Relaxed surfaces of Bi2Te2S (R-3m)

Miller indices refer to the conventional cell with roughly a = 4.3 Å, c = 30.0 Å. A slab's termination, or an adsorbate's site, needn't be the most stable one. Unless it was free, the lattice is the bulk crystal's, which may come from another functional.

A (0001) slab (6 Bi, 3 S and 6 Te atoms), relaxed in r2SCAN+rVV10 with the first 5 atoms held:
15
Lattice="4.2605 0 0 -2.1302 3.6897 0 0 0 41.9951" pbc="T T F"
Te 0 2.46 17.49
Bi 0 0 19.26
S 2.13 1.23 20.998
Bi 0 2.46 22.735
Te 0 0 24.505
Te 0 0 7.293
Bi 2.13 1.23 9.06
S 0 2.46 10.795
Bi 0 0 12.522
Te 2.13 1.23 14.298
Te 2.13 1.23 27.697
Bi 0 2.46 29.473
S 0 0 31.2
Bi 2.13 1.23 32.935
Te 0 2.46 34.702
